Relaxed structures: Sr4AuN2I

In Sr4AuN2I, one I atom in 4 was replaced by Se or Te. All runs used one cell of 32 atoms, in which the atoms and the lattice relaxed.

Sr4AuN2I (R-3m), relaxed in r2SCAN:
{"group": "R-3m", "cell": {"a": 3.959, "c": 45.402}, "sites": [["Au", "3a", 0, 0, 0], ["I", "3b", 0, 0, 0.5], ["N", "6c", 0, 0, 0.2523], ["Sr", "6c", 0, 0, 0.1099], ["Sr", "6c", 0, 0, 0.3846]]}

Sr4AuN2I (R-3m), relaxed in PBEsol:
{"group": "R-3m", "cell": {"a": 3.901, "c": 45.048}, "sites": [["Au", "3a", 0, 0, 0], ["I", "3b", 0, 0, 0.5], ["N", "6c", 0, 0, 0.2522], ["Sr", "6c", 0, 0, 0.1101], ["Sr", "6c", 0, 0, 0.3845]]}

Sr4AuN2I (R-3m), relaxed in HSE06:
{"group": "R-3m", "cell": {"a": 3.949, "c": 45.834}, "sites": [["Au", "3a", 0, 0, 0], ["I", "3b", 0, 0, 0.5], ["N", "6c", 0, 0, 0.2517], ["Sr", "6c", 0, 0, 0.1102], ["Sr", "6c", 0, 0, 0.3857]]}

Sr4AuN2I (R-3m), relaxed in HSE03:
{"group": "R-3m", "cell": {"a": 3.95, "c": 45.845}, "sites": [["Au", "3a", 0, 0, 0], ["I", "3b", 0, 0, 0.5], ["N", "6c", 0, 0, 0.2517], ["Sr", "6c", 0, 0, 0.1102], ["Sr", "6c", 0, 0, 0.3857]]}

Se substituting for I in Sr4AuN2I (R-3m), 1 in 4, spin-polarized, relaxed in r2SCAN:
{"group": "R-3m", "cell": {"a": 7.917, "c": 44.674}, "sites": [["Au", "3a", 0, 0, 0], ["Au", "9e", 0, 0.5, 0], ["I", "9d", 0, 0.5, 0.5], ["N", "6c", 0, 0, 0.2508], ["N", "18h", 0.0001, 0.5001, 0.2516], ["Se", "3b", 0, 0, 0.5], ["Sr", "6c", 0, 0, 0.1107], ["Sr", "6c", 0, 0, 0.3851], ["Sr", "18h", 0.0016, 0.5008, 0.3856], ["Sr", "18h", 0.0126, 0.5063, 0.1134]]}

Se substituting for I in Sr4AuN2I (R-3m), 1 in 4, spin-polarized, relaxed in PBEsol:
{"group": "R-3m", "cell": {"a": 7.794, "c": 44.438}, "sites": [["Au", "3a", 0, 0, 0], ["Au", "9e", 0, 0.5, 0], ["I", "9d", 0, 0.5, 0.5], ["N", "6c", 0, 0, 0.2505], ["N", "18h", 0.0001, 0.5, 0.2516], ["Se", "3b", 0, 0, 0.5], ["Sr", "6c", 0, 0, 0.1108], ["Sr", "6c", 0, 0, 0.3849], ["Sr", "18h", 0.0016, 0.5008, 0.3854], ["Sr", "18h", 0.0108, 0.5054, 0.1132]]}

Se substituting for I in Sr4AuN2I (R-3m), 1 in 4, spin-polarized, relaxed in HSE03:
{"group": "R-3m", "cell": {"a": 7.904, "c": 45.103}, "sites": [["Au", "3a", 0, 0, 0], ["Au", "9e", 0, 0.5, 0], ["I", "9d", 0, 0.5, 0.5], ["N", "6c", 0, 0, 0.2502], ["N", "18h", 0.0001, 0.5, 0.251], ["Se", "3b", 0, 0, 0.5], ["Sr", "6c", 0, 0, 0.1111], ["Sr", "6c", 0, 0, 0.3862], ["Sr", "18h", 0.0014, 0.5007, 0.3867], ["Sr", "18h", 0.0122, 0.5061, 0.1136]]}

Te substituting for I in Sr4AuN2I (R-3m), 1 in 4, spin-polarized, relaxed in r2SCAN:
{"group": "R-3m", "cell": {"a": 7.92, "c": 45.24}, "sites": [["Au", "3a", 0, 0, 0], ["Au", "9e", 0, 0.5, 0], ["I", "9d", 0, 0.5, 0.5], ["N", "6c", 0, 0, 0.2519], ["N", "18h", 0.001, 0.5005, 0.7476], ["Sr", "6c", 0, 0, 0.1101], ["Sr", "6c", 0, 0, 0.3848], ["Sr", "18h", 0.0001, 0.5, 0.3848], ["Sr", "18h", 0.0045, 0.5023, 0.111], ["Te", "3b", 0, 0, 0.5]]}

Te substituting for I in Sr4AuN2I (R-3m), 1 in 4, spin-polarized, relaxed in PBEsol:
{"group": "R-3m", "cell": {"a": 7.783, "c": 45.081}, "sites": [["Au", "3a", 0, 0, 0], ["Au", "9e", 0, 0.5, 0], ["I", "9d", 0, 0.5, 0.5], ["N", "6c", 0, 0, 0.2518], ["N", "18h", 0.0009, 0.5005, 0.7476], ["Sr", "6c", 0, 0, 0.1102], ["Sr", "6c", 0, 0, 0.3845], ["Sr", "18h", 0.0001, 0.5, 0.6154], ["Sr", "18h", 0.0037, 0.5018, 0.1109], ["Te", "3b", 0, 0, 0.5]]}
